Relaxed structures from a DFT study of Mo substituting for Al at the Σ3 (112)[1-10] symmetric tilt grain boundary in CsCl-type RhAl

They can include metastable forms and reference structures, such as a clean host or a free molecule. Learned potentials proposed many of the starting structures, and made any amorphous part.

A periodic cell (Al63MoRh64), relaxed in r2SCAN:
128
Lattice="11.9142 0 0 0 11.9142 0 0 0 11.9142" pbc="T T T"
Rh 5.959 5.96 0.001
Rh 8.933 5.96 0.001
Rh 5.959 8.932 0.001
Rh 8.932 8.933 0.001
Mo 1.488 1.489 1.49
Al 4.484 1.489 1.489
Al 7.445 1.489 1.49
Al 10.407 1.489 1.491
Al 1.489 4.48 1.49
Al 4.474 4.474 1.489
Al 7.446 4.467 1.49
Al 10.417 4.475 1.49
Al 1.488 7.446 1.49
Al 4.465 7.446 1.49
Al 7.445 7.446 1.49
Al 10.426 7.446 1.49
Al 1.488 10.412 1.49
Al 4.474 10.418 1.489
Al 7.445 10.426 1.49
Al 10.417 10.418 1.49
Rh 2.994 2.989 2.997
Rh 5.96 2.982 2.983
Rh 8.931 2.982 2.983
Rh 11.898 2.99 2.997
Rh 2.98 5.959 2.982
Rh 5.959 5.96 2.979
Rh 8.932 5.96 2.979
Rh 11.91 5.959 2.982
Rh 2.98 8.933 2.982
Rh 5.958 8.932 2.979
Rh 8.932 8.933 2.979
Rh 11.911 8.932 2.982
Rh 2.994 11.902 2.995
Rh 5.959 11.911 2.983
Rh 8.93 11.911 2.983
Rh 11.896 11.903 2.998
Al 1.488 1.489 4.487
Al 4.476 1.489 4.478
Al 7.445 1.489 4.468
Al 10.415 1.489 4.478
Al 1.489 4.475 4.476
Al 4.478 4.479 4.48
Al 7.446 4.469 4.47
Al 10.413 4.479 4.48
Al 1.488 7.446 4.467
Al 4.467 7.446 4.469
Al 7.445 7.446 4.469
Al 10.423 7.446 4.469
Al 1.488 10.418 4.476
Al 4.477 10.414 4.479
Al 7.445 10.423 4.47
Al 10.413 10.414 4.479
Rh 5.959 0 5.96
Rh 8.932 0 5.961
Rh 2.982 2.982 5.962
Rh 5.959 2.978 5.96
Rh 8.932 2.979 5.961
Rh 11.909 2.982 5.962
Rh -0.001 5.96 5.96
Rh 2.977 5.96 5.96
Rh 5.958 5.958 5.959
Rh 8.934 5.959 5.959
Rh -0.001 8.932 5.96
Rh 2.977 8.933 5.96
Rh 5.957 8.934 5.958
Rh 8.934 8.934 5.959
Rh 2.981 11.911 5.961
Rh 11.909 11.91 5.962
Al 1.488 1.489 7.447
Al 4.466 1.489 7.447
Al 7.445 1.489 7.447
Al 10.425 1.489 7.447
Al 1.488 4.467 7.447
Al 4.468 4.47 7.447
Al 7.445 4.468 7.447
Al 10.423 4.47 7.447
Al 1.488 7.446 7.447
Al 4.467 7.446 7.447
Al 7.445 7.446 7.447
Al 10.424 7.446 7.447
Al 1.488 10.426 7.447
Al 4.468 10.423 7.447
Al 7.445 10.424 7.447
Al 10.423 10.423 7.447
Rh 5.959 0 8.933
Rh 8.931 0 8.934
Rh 2.981 2.982 8.932
Rh 5.959 2.978 8.933
Rh 8.932 2.978 8.933
Rh 11.909 2.981 8.933
Rh -0.001 5.96 8.934
Rh 2.977 5.96 8.934
Rh 5.957 5.959 8.935
Rh 8.934 5.959 8.935
Rh -0.001 8.932 8.934
Rh 2.977 8.933 8.934
Rh 5.957 8.934 8.935
Rh 8.933 8.934 8.935
Rh 2.981 11.91 8.932
Rh 11.909 11.91 8.932
Al 1.488 1.489 10.406
Al 4.476 1.489 10.416
Al 7.445 1.489 10.426
Al 10.415 1.489 10.416
Al 1.488 4.475 10.418
Al 4.478 4.479 10.415
Al 7.446 4.469 10.424
Al 10.413 4.479 10.415
Al 1.488 7.447 10.427
Al 4.468 7.446 10.425
Al 7.445 7.446 10.425
Al 10.424 7.446 10.424
Al 1.488 10.418 10.418
Al 4.478 10.414 10.415
Al 7.445 10.423 10.424
Al 10.413 10.414 10.414
Rh 2.995 2.99 11.896
Rh 5.961 2.981 11.911
Rh 8.931 2.982 11.911
Rh 11.896 2.991 11.898
Rh 2.98 5.96 11.912
Rh 11.91 5.96 11.912
Rh 2.98 8.933 11.912
Rh 11.91 8.933 11.912
Rh 2.993 11.902 11.897
Rh 5.959 11.91 11.911
Rh 8.931 11.91 11.911
Rh 11.897 11.903 11.897

A periodic cell (Al63MoRh64, net moment 2.7 μB), relaxed in r2SCAN:
128
Lattice="11.9142 0 0 0 11.9142 0 0 0 11.9142" pbc="T T T"
Rh 5.962 2.98 -0.001
Rh 8.929 2.98 -0.001
Rh 2.978 5.963 0
Rh 5.958 5.96 0.001
Rh 8.932 5.96 0.001
Rh 11.912 5.963 0
Rh 2.979 8.93 0
Rh 5.958 8.932 0.001
Rh 8.932 8.933 0.001
Rh 11.912 8.93 0
Rh 5.961 11.912 -0.001
Rh 8.928 11.912 -0.001
Mo 1.488 1.489 1.49
Al 4.457 1.489 1.49
Al 7.445 1.489 1.49
Al 10.433 1.489 1.491
Al 1.489 4.455 1.49
Al 4.473 4.473 1.49
Al 7.445 4.466 1.49
Al 10.418 4.474 1.491
Al 1.488 7.446 1.49
Al 4.465 7.446 1.49
Al 7.445 7.446 1.49
Al 10.426 7.446 1.491
Al 1.488 10.437 1.491
Al 4.473 10.419 1.49
Al 7.445 10.426 1.491
Al 10.418 10.419 1.491
Rh 3.01 3.007 3.012
Rh 5.962 2.98 2.981
Rh 8.929 2.98 2.982
Rh 11.883 3.008 3.012
Rh 2.979 5.963 2.981
Rh 5.958 5.96 2.98
Rh 8.932 5.96 2.98
Rh 11.912 5.962 2.981
Rh 2.979 8.93 2.981
Rh 5.958 8.933 2.979
Rh 8.932 8.933 2.979
Rh 11.912 8.929 2.981
Rh 3.009 11.885 3.011
Rh 5.962 11.912 2.981
Rh 8.928 11.913 2.981
Rh 11.881 11.885 3.012
Al 1.488 1.489 4.46
Al 4.474 1.489 4.476
Al 7.445 1.489 4.468
Al 10.416 1.489 4.476
Al 1.488 4.473 4.476
Al 4.48 4.481 4.483
Al 7.445 4.467 4.469
Al 10.41 4.481 4.483
Al 1.488 7.446 4.467
Al 4.466 7.446 4.469
Al 7.445 7.447 4.468
Al 10.424 7.446 4.469
Al 1.488 10.419 4.475
Al 4.48 10.411 4.483
Al 7.445 10.425 4.469
Al 10.41 10.412 4.482
Rh 5.959 0 5.961
Rh 8.932 0 5.961
Rh 2.98 2.98 5.964
Rh 5.959 2.978 5.961
Rh 8.932 2.978 5.961
Rh 11.911 2.98 5.964
Rh -0.001 5.96 5.961
Rh 2.977 5.96 5.961
Rh 5.958 5.959 5.96
Rh 8.933 5.959 5.96
Rh -0.001 8.933 5.96
Rh 2.977 8.933 5.96
Rh 5.958 8.933 5.96
Rh 8.933 8.934 5.96
Rh 2.979 11.913 5.964
Rh 11.911 11.912 5.965
Al 1.488 1.489 7.447
Al 4.465 1.489 7.448
Al 7.445 1.489 7.447
Al 10.425 1.489 7.447
Al 1.488 4.466 7.447
Al 4.466 4.468 7.447
Al 7.445 4.467 7.447
Al 10.424 4.467 7.448
Al 1.488 7.446 7.447
Al 4.466 7.446 7.447
Al 7.445 7.446 7.447
Al 10.424 7.446 7.448
Al 1.488 10.427 7.447
Al 4.466 10.425 7.447
Al 7.445 10.426 7.447
Al 10.424 10.425 7.448
Rh 5.958 0 8.934
Rh 8.931 0 8.934
Rh 2.979 2.981 8.93
Rh 5.959 2.978 8.934
Rh 8.932 2.978 8.934
Rh 11.911 2.98 8.931
Rh -0.001 5.959 8.934
Rh 2.977 5.96 8.934
Rh 5.958 5.959 8.935
Rh 8.933 5.959 8.935
Rh -0.001 8.933 8.934
Rh 2.977 8.933 8.934
Rh 5.957 8.934 8.935
Rh 8.932 8.934 8.935
Rh 2.979 11.912 8.931
Rh 11.911 11.912 8.931
Al 1.488 1.489 10.435
Al 4.474 1.489 10.418
Al 7.445 1.489 10.427
Al 10.416 1.489 10.418
Al 1.488 4.474 10.42
Al 4.48 4.481 10.412
Al 7.445 4.467 10.426
Al 10.41 4.481 10.412
Al 1.488 7.446 10.428
Al 4.466 7.446 10.426
Al 7.445 7.446 10.426
Al 10.424 7.446 10.426
Al 1.488 10.419 10.419
Al 4.48 10.411 10.412
Al 7.445 10.425 10.426
Al 10.41 10.411 10.412
Rh 3.009 3.007 11.882
Rh 11.881 3.008 11.884
Rh 3.008 11.885 11.883
Rh 11.881 11.885 11.883

A periodic cell (Al95MoRh96), relaxed in r2SCAN with the first 24 atoms held:
192
Lattice="8.4246 5.159 0 -8.4246 5.159 0 0 0 29.5467" pbc="T T T"
Rh -2.107 2.631 0
Rh 2.106 2.631 0
Al -6.319 5.204 0
Al -2.106 5.204 0
Al 2.106 5.204 0
Al 6.318 5.204 0
Rh -2.106 7.79 0
Rh 2.106 7.79 0
Al 0 1.769 1.339
Al -4.212 6.928 1.339
Al 0 6.928 1.339
Al 4.212 6.928 1.339
Rh -4.213 4.329 1.374
Rh 0 4.329 1.374
Rh 4.213 4.329 1.374
Rh 0 9.488 1.374
Al 0 1.769 28.207
Rh -4.213 4.329 28.173
Rh 0 4.329 28.173
Rh 4.213 4.329 28.173
Al -4.212 6.928 28.207
Al 0 6.928 28.207
Al 4.212 6.928 28.207
Rh 0 9.488 28.173
Al -2.105 3.46 2.478
Al 2.107 3.461 2.478
Rh -6.318 6.054 2.508
Rh -2.105 6.054 2.507
Rh 2.107 6.054 2.508
Rh 6.319 6.054 2.508
Al -2.105 8.62 2.478
Al 2.107 8.619 2.478
Al 0.002 0.019 3.724
Al -4.21 5.177 3.724
Al 0.002 5.177 3.724
Al 4.214 5.178 3.724
Rh -4.211 2.592 3.772
Rh 0.002 2.591 3.772
Rh 4.213 2.592 3.772
Rh 0.001 7.751 3.772
Al -2.103 1.728 4.939
Al 2.109 1.728 4.94
Rh -2.103 4.312 4.949
Rh 6.321 4.312 4.949
Al -2.104 6.886 4.937
Al 2.109 6.887 4.94
Rh -6.315 4.311 4.95
Rh 2.108 4.312 4.951
Rh 0.004 0.863 6.171
Al -4.209 3.449 6.169
Al 0.004 3.449 6.169
Al 4.215 3.449 6.167
Rh -4.208 6.021 6.171
Rh 0.004 6.021 6.171
Rh 4.215 6.022 6.171
Al 0.005 8.608 6.166
Rh -2.101 2.587 7.377
Rh 2.111 2.582 7.381
Al -6.312 5.163 7.379
Al -2.101 5.161 7.379
Al 2.11 5.163 7.379
Al 6.324 5.163 7.373
Rh -2.101 7.741 7.375
Rh 2.111 7.741 7.382
Al 0.007 1.718 8.591
Rh -4.208 4.302 8.593
Rh 0.007 4.301 8.593
Rh 4.216 4.302 8.586
Al -4.207 6.874 8.59
Al 0.006 6.874 8.591
Al 4.218 6.877 8.591
Rh 0.009 9.461 8.586
Al -2.099 3.436 9.82
Al 2.115 3.439 9.822
Rh -6.309 6.015 9.814
Rh -2.1 6.009 9.809
Rh 2.11 6.014 9.814
Rh 6.325 6.013 9.794
Al -2.099 8.59 9.794
Al 2.111 8.598 9.822
Rh 0.015 2.571 10.998
Al -4.204 5.147 11.038
Al 0.007 5.147 11.038
Al 4.215 5.148 11.025
Rh -4.198 7.737 10.991
Rh 0.001 7.737 10.992
Rh 4.212 7.73 10.998
Al 0.012 10.307 11.025
Rh 6.327 4.277 12.229
Al -2.097 1.721 12.252
Al 2.119 1.706 12.291
Rh -6.313 4.277 12.259
Rh -2.098 4.267 12.257
Rh 2.117 4.277 12.26
Al -2.097 6.854 12.278
Al 2.11 6.865 12.29
Rh -0.045 0.811 13.399
Al -4.21 3.396 13.428
Al 0.015 3.395 13.428
Al 4.203 3.378 13.428
Rh -4.198 5.988 13.393
Rh 0.005 5.988 13.394
Rh 4.276 5.969 13.399
Al 0.027 8.537 13.429
Rh -2.095 2.54 14.773
Rh 2.11 2.54 14.773
Mo 6.325 5.049 14.773
Al -6.306 5.126 14.773
Al -2.097 5.101 14.773
Al 2.113 5.125 14.773
Rh -2.097 7.684 14.774
Rh 2.12 7.699 14.774
Rh -0.046 0.812 16.148
Al -4.21 3.397 16.119
Al 0.014 3.396 16.119
Al 4.203 3.379 16.118
Rh 4.275 5.971 16.148
Al 0.027 8.538 16.118
Rh -4.199 5.989 16.153
Rh 0.004 5.989 16.153
Al -2.098 1.721 17.294
Al 2.119 1.706 17.256
Rh -6.313 4.278 17.287
Rh -2.098 4.268 17.29
Rh 2.116 4.278 17.287
Rh 6.326 4.278 17.317
Al -2.098 6.855 17.269
Al 2.109 6.865 17.256
Rh 0.015 2.571 18.549
Al -4.204 5.148 18.508
Al 0.006 5.148 18.508
Al 4.215 5.149 18.522
Rh 4.212 7.73 18.548
Al 0.012 10.308 18.522
Rh -4.198 7.737 18.555
Rh 0 7.737 18.555
Al -2.099 3.436 19.727
Al 2.115 3.44 19.724
Rh -6.31 6.015 19.733
Rh -2.1 6.01 19.738
Rh 2.11 6.015 19.733
Al 2.11 8.598 19.724
Rh 6.325 6.013 19.753
Al -2.1 8.591 19.752
Al 0.006 1.719 20.956
Rh -4.208 4.302 20.953
Rh 0.007 4.302 20.953
Rh 4.215 4.302 20.961
Al -4.207 6.875 20.956
Al 0.006 6.874 20.956
Al 4.217 6.878 20.956
Rh 0.008 9.461 20.961
Rh -2.101 2.587 22.17
Rh 2.111 2.583 22.165
Al -6.312 5.163 22.167
Al -2.101 5.161 22.168
Al 2.109 5.163 22.167
Al 6.323 5.164 22.174
Rh -2.102 7.741 22.172
Rh 2.111 7.742 22.165
Rh 0.004 0.863 23.376
Al -4.209 3.45 23.377
Al 0.004 3.45 23.377
Al 4.215 3.449 23.38
Rh -4.208 6.021 23.376
Rh 0.003 6.021 23.376
Rh 4.215 6.022 23.376
Al 0.005 8.608 23.38
Al -2.104 1.728 24.607
Al 2.109 1.728 24.606
Rh -6.315 4.311 24.596
Rh -2.103 4.312 24.598
Rh 2.108 4.312 24.596
Rh 6.321 4.312 24.598
Al -2.104 6.886 24.609
Al 2.109 6.887 24.606
Al 0.002 0.018 25.823
Rh -4.211 2.592 25.774
Rh 0.002 2.592 25.774
Rh 4.213 2.592 25.775
Al -4.21 5.177 25.823
Al 0.002 5.177 25.823
Al 4.214 5.178 25.823
Rh 0.001 7.751 25.775
Rh -6.317 6.054 27.038
Rh -2.105 6.054 27.039
Rh 2.107 6.054 27.038
Rh 6.319 6.054 27.039
Al -2.105 3.461 27.069
Al 2.107 3.461 27.068
Al -2.105 8.62 27.069
Al 2.107 8.62 27.068

A periodic cell (Al95MoRh96), relaxed in r2SCAN with the first 24 atoms held:
192
Lattice="8.4246 5.159 0 -8.4246 5.159 0 0 0 29.5467" pbc="T T T"
Rh -2.107 2.631 0
Rh 2.106 2.631 0
Al -6.319 5.204 0
Al -2.106 5.204 0
Al 2.106 5.204 0
Al 6.318 5.204 0
Rh -2.106 7.79 0
Rh 2.106 7.79 0
Al 0 1.769 1.339
Al -4.212 6.928 1.339
Al 0 6.928 1.339
Al 4.212 6.928 1.339
Rh -4.213 4.329 1.374
Rh 0 4.329 1.374
Rh 4.213 4.329 1.374
Rh 0 9.488 1.374
Al 0 1.769 28.207
Rh -4.213 4.329 28.173
Rh 0 4.329 28.173
Rh 4.213 4.329 28.173
Al -4.212 6.928 28.207
Al 0 6.928 28.207
Al 4.212 6.928 28.207
Rh 0 9.488 28.173
Al -2.105 3.465 2.479
Al 2.107 3.465 2.479
Rh -6.317 6.058 2.508
Rh -2.106 6.058 2.508
Rh 2.107 6.058 2.508
Rh 6.319 6.058 2.508
Al -2.105 8.624 2.479
Al 2.107 8.624 2.48
Al 0.002 0.025 3.724
Al -4.21 5.186 3.725
Al 0.002 5.185 3.724
Al 4.214 5.185 3.724
Rh -4.21 2.599 3.773
Rh 0.002 2.599 3.773
Rh 4.214 2.599 3.773
Rh 0.002 7.758 3.773
Al -2.103 1.739 4.941
Al 2.109 1.738 4.941
Al -2.103 6.897 4.941
Al 2.109 6.898 4.941
Rh -6.314 4.324 4.95
Rh -2.104 4.324 4.951
Rh 2.109 4.323 4.951
Rh 6.321 4.323 4.951
Rh 0.004 0.876 6.172
Al -4.208 3.464 6.17
Al 0.004 3.463 6.169
Al 4.216 3.463 6.169
Rh -4.208 6.037 6.176
Rh 0.004 6.035 6.172
Rh 4.216 6.035 6.172
Al 0.004 8.622 6.169
Rh -2.102 2.601 7.378
Rh 2.112 2.599 7.381
Al -6.313 5.179 7.382
Al -2.101 5.179 7.382
Al 2.111 5.179 7.381
Al 6.324 5.18 7.381
Rh -2.102 7.758 7.381
Rh 2.112 7.761 7.378
Al 0.007 1.738 8.591
Rh -4.206 4.322 8.592
Rh 0.005 4.321 8.59
Rh 4.218 4.319 8.59
Al -4.206 6.899 8.606
Al 0.005 6.896 8.592
Al 4.218 6.897 8.592
Rh 0.007 9.48 8.59
Al -2.1 3.458 9.82
Al 2.113 3.46 9.82
Rh -6.309 6.035 9.815
Rh -2.103 6.036 9.815
Rh 2.109 6.039 9.805
Rh 6.33 6.038 9.804
Al -2.099 8.619 9.821
Al 2.115 8.617 9.82
Al 0.023 0.018 11.031
Rh -4.204 2.604 10.993
Rh 0.006 2.599 10.991
Rh 4.22 2.62 11.027
Al -4.204 5.175 11.039
Al -0.007 5.177 11.031
Al 4.22 5.175 11.018
Rh 0.01 7.759 10.991
Rh 2.088 4.305 12.246
Rh 6.353 4.305 12.247
Al -2.09 1.731 12.279
Al 2.115 1.728 12.288
Rh -6.308 4.288 12.258
Rh -2.099 4.287 12.258
Al -2.097 6.886 12.286
Al 2.107 6.891 12.279
Rh 0.013 0.861 13.39
Al -4.204 3.424 13.437
Al -0.007 3.42 13.435
Rh -4.202 6.012 13.394
Rh 0.005 6.02 13.39
Rh 4.221 6.015 13.356
Al 0.024 8.58 13.435
Mo 4.22 3.466 13.587
Rh -2.1 2.543 14.769
Rh 2.047 2.521 14.794
Al -6.309 5.116 14.782
Al -2.096 5.116 14.782
Al 2.087 5.124 14.786
Al 6.355 5.124 14.785
Rh -2.03 7.68 14.792
Rh 2.118 7.702 14.768
Al -4.204 3.366 16.115
Al -0.007 3.371 16.125
Rh 4.221 5.949 16.134
Al 0.023 8.53 16.125
Rh -0.002 0.808 16.158
Al 4.221 3.361 16.18
Rh -4.205 5.971 16.16
Rh 0.018 5.968 16.157
Al -2.103 1.676 17.254
Al 2.107 1.675 17.261
Rh -6.308 4.24 17.292
Rh -2.101 4.241 17.292
Rh 2.105 4.242 17.304
Rh 6.335 4.242 17.303
Al -2.092 6.833 17.26
Al 2.118 6.834 17.255
Al -4.205 5.121 18.504
Al 0.004 5.123 18.51
Al 4.219 5.12 18.504
Rh 4.219 7.698 18.543
Al 0.01 10.282 18.51
Rh 0.005 2.548 18.558
Rh -4.205 7.705 18.564
Rh 0.009 7.707 18.558
Al -2.1 3.414 19.722
Al 2.111 3.415 19.727
Rh -6.311 5.99 19.736
Rh -2.101 5.99 19.736
Rh 2.114 5.992 19.736
Rh 6.323 5.992 19.736
Al -2.098 8.574 19.727
Al 2.112 8.573 19.722
Rh -4.207 4.279 20.949
Al 0.005 1.697 20.954
Rh 0.005 4.283 20.956
Rh 4.217 4.282 20.956
Al -4.207 6.854 20.958
Al 0.006 6.856 20.954
Al 4.217 6.854 20.951
Rh 0.005 9.442 20.956
Rh -2.103 2.567 22.165
Rh 2.11 2.566 22.166
Al -6.314 5.145 22.165
Al -2.102 5.145 22.164
Al 2.111 5.146 22.164
Al 6.323 5.146 22.164
Rh -2.102 7.725 22.166
Rh 2.111 7.726 22.165
Rh 0.003 0.849 23.375
Al -4.209 3.435 23.375
Al 0.003 3.436 23.376
Al 4.216 3.436 23.376
Rh -4.209 6.006 23.373
Rh 0.004 6.008 23.375
Rh 4.216 6.008 23.374
Al 0.004 8.595 23.376
Al -2.104 1.718 24.605
Al 2.108 1.717 24.605
Rh -6.316 4.302 24.595
Rh -2.104 4.302 24.595
Rh 2.109 4.301 24.595
Rh 6.321 4.302 24.595
Al -2.103 6.876 24.605
Al 2.109 6.877 24.605
Al 0.002 0.011 25.822
Rh -4.211 2.585 25.773
Rh 0.001 2.585 25.773
Rh 4.214 2.584 25.773
Al -4.21 5.17 25.822
Al 0.002 5.17 25.822
Al 4.214 5.17 25.821
Rh 0.002 7.744 25.773
Rh -6.317 6.05 27.038
Rh -2.105 6.05 27.038
Rh 2.107 6.05 27.037
Rh 6.319 6.05 27.038
Al -2.105 3.457 27.067
Al 2.107 3.457 27.067
Al -2.105 8.616 27.067
Al 2.107 8.616 27.068

A periodic cell (Al95MoRh96), relaxed in r2SCAN with the first 24 atoms held:
192
Lattice="8.4246 5.159 0 -8.4246 5.159 0 0 0 29.5467" pbc="T T T"
Rh -2.107 2.631 0
Rh 2.106 2.631 0
Al -6.319 5.204 0
Al -2.106 5.204 0
Al 2.106 5.204 0
Al 6.318 5.204 0
Rh -2.106 7.79 0
Rh 2.106 7.79 0
Al 0 1.769 1.339
Al -4.212 6.928 1.339
Al 0 6.928 1.339
Al 4.212 6.928 1.339
Rh -4.213 4.329 1.374
Rh 0 4.329 1.374
Rh 4.213 4.329 1.374
Rh 0 9.488 1.374
Al 0 1.769 28.207
Rh -4.213 4.329 28.173
Rh 0 4.329 28.173
Rh 4.213 4.329 28.173
Al -4.212 6.928 28.207
Al 0 6.928 28.207
Al 4.212 6.928 28.207
Rh 0 9.488 28.173
Al -2.105 3.461 2.479
Al 2.107 3.461 2.479
Rh -6.317 6.055 2.508
Rh -2.105 6.054 2.507
Rh 2.107 6.055 2.507
Rh 6.319 6.054 2.507
Al -2.105 8.62 2.479
Al 2.107 8.62 2.479
Al 0.002 0.02 3.724
Al -4.21 5.178 3.724
Al 0.002 5.178 3.724
Al 4.215 5.179 3.724
Rh -4.21 2.593 3.771
Rh 0.002 2.592 3.772
Rh 4.214 2.593 3.773
Rh 0.002 7.752 3.773
Al -2.103 1.729 4.939
Al 2.109 1.729 4.939
Rh 6.321 4.314 4.949
Al -2.103 6.889 4.939
Al 2.11 6.888 4.939
Rh -6.315 4.314 4.951
Rh -2.103 4.314 4.951
Rh 2.109 4.314 4.951
Rh 0.004 0.863 6.172
Al -4.209 3.449 6.166
Al 0.005 3.449 6.166
Al 4.217 3.451 6.17
Rh -4.208 6.024 6.171
Rh 0.005 6.024 6.171
Rh 4.216 6.023 6.171
Al 0.004 8.61 6.17
Rh -2.102 2.582 7.378
Rh 2.112 2.584 7.379
Al -6.314 5.164 7.38
Al -2.101 5.162 7.373
Al 2.112 5.164 7.38
Al 6.324 5.163 7.382
Rh -2.101 7.745 7.377
Rh 2.11 7.743 7.379
Al 0.004 1.718 8.591
Rh -4.208 4.301 8.585
Rh 0.006 4.301 8.585
Rh 4.217 4.304 8.594
Al -4.207 6.879 8.593
Al 0.007 6.879 8.594
Al 4.221 6.876 8.592
Rh 0.007 9.463 8.594
Al -2.099 3.436 9.818
Al 2.104 3.445 9.816
Rh -6.316 6.019 9.811
Rh -2.099 6.01 9.809
Rh 2.117 6.02 9.811
Rh 6.326 6.015 9.814
Al -2.1 8.596 9.825
Al 2.122 8.604 9.817
Rh -4.2 2.575 10.995
Rh 0.003 2.575 10.995
Rh 4.205 2.58 11.001
Al -4.213 5.14 11.02
Al 0.015 5.14 11.021
Al -8.414 5.153 11.041
Al 4.216 5.153 11.04
Rh 0.021 7.74 11.001
Al -2.097 1.703 12.295
Al 2.099 1.712 12.287
Rh -6.311 4.272 12.263
Rh -2.098 4.252 12.277
Rh 2.115 4.272 12.263
Rh 6.327 4.284 12.274
Al 2.131 6.87 12.287
Mo -2.099 6.855 12.359
Rh 0.008 0.842 13.398
Al -4.212 3.388 13.444
Al 0.017 3.388 13.444
Al 4.197 3.416 13.45
Rh -4.228 5.98 13.38
Rh 0.036 5.983 13.381
Rh 4.223 6 13.398
Al 0.032 8.575 13.45
Rh -2.096 2.539 14.785
Rh 2.114 2.542 14.786
Al -6.327 5.121 14.795
Al -2.095 5.118 14.806
Al 2.134 5.121 14.794
Al 6.327 5.141 14.798
Rh -2.094 7.737 14.816
Rh 2.119 7.703 14.786
Al -4.204 3.395 16.126
Al 0.01 3.395 16.125
Al 4.222 3.403 16.136
Al 0.01 8.562 16.137
Rh 0.008 0.837 16.163
Rh -4.202 5.996 16.154
Rh 0.009 5.997 16.153
Rh 4.223 5.996 16.164
Al -2.098 1.705 17.269
Al 2.115 1.705 17.264
Rh -6.308 4.272 17.296
Rh -2.097 4.27 17.295
Rh 2.113 4.272 17.295
Rh 6.328 4.27 17.309
Al -2.098 6.86 17.276
Al 2.115 6.864 17.265
Al -4.204 5.15 18.509
Al 0.007 5.15 18.509
Al 4.22 5.15 18.514
Al 0.008 10.309 18.514
Rh -4.205 2.577 18.561
Rh 0.008 2.577 18.56
Rh -4.206 7.734 18.561
Rh 0.009 7.733 18.562
Al -2.099 3.439 19.729
Al 2.112 3.438 19.729
Rh -6.311 6.013 19.737
Rh -2.099 6.013 19.739
Rh 2.113 6.013 19.737
Rh 6.326 6.015 19.741
Al -2.099 8.597 19.733
Al 2.114 8.597 19.729
Al 0.006 1.718 20.957
Rh -4.207 4.304 20.958
Rh 0.006 4.304 20.958
Rh 4.218 4.304 20.958
Al -4.206 6.875 20.957
Al 0.006 6.875 20.957
Al 4.218 6.877 20.957
Rh 0.007 9.463 20.959
Rh -2.101 2.583 22.168
Rh 2.111 2.583 22.167
Al -6.313 5.162 22.168
Al -2.101 5.162 22.168
Al 2.111 5.162 22.168
Al 6.323 5.162 22.169
Rh -2.101 7.742 22.168
Rh 2.111 7.742 22.167
Rh 0.004 0.863 23.376
Al -4.209 3.449 23.378
Al 0.004 3.449 23.378
Al 4.216 3.449 23.378
Rh -4.208 6.022 23.377
Rh 0.004 6.021 23.377
Rh 4.216 6.022 23.376
Al 0.004 8.608 23.378
Al -2.103 1.728 24.607
Al 2.109 1.728 24.607
Rh -6.316 4.311 24.596
Rh -2.103 4.312 24.597
Rh 2.109 4.311 24.596
Rh 6.321 4.312 24.597
Al -2.103 6.887 24.607
Al 2.109 6.886 24.607
Al 0.002 0.018 25.823
Rh -4.211 2.592 25.774
Rh 0.002 2.591 25.774
Rh 4.214 2.592 25.774
Al -4.21 5.177 25.823
Al 0.002 5.177 25.823
Al 4.214 5.177 25.823
Rh 0.002 7.751 25.774
Rh -6.317 6.054 27.038
Rh -2.105 6.054 27.038
Rh 2.107 6.054 27.038
Rh 6.319 6.054 27.038
Al -2.105 3.46 27.068
Al 2.107 3.461 27.068
Al -2.105 8.62 27.068
Al 2.107 8.619 27.068
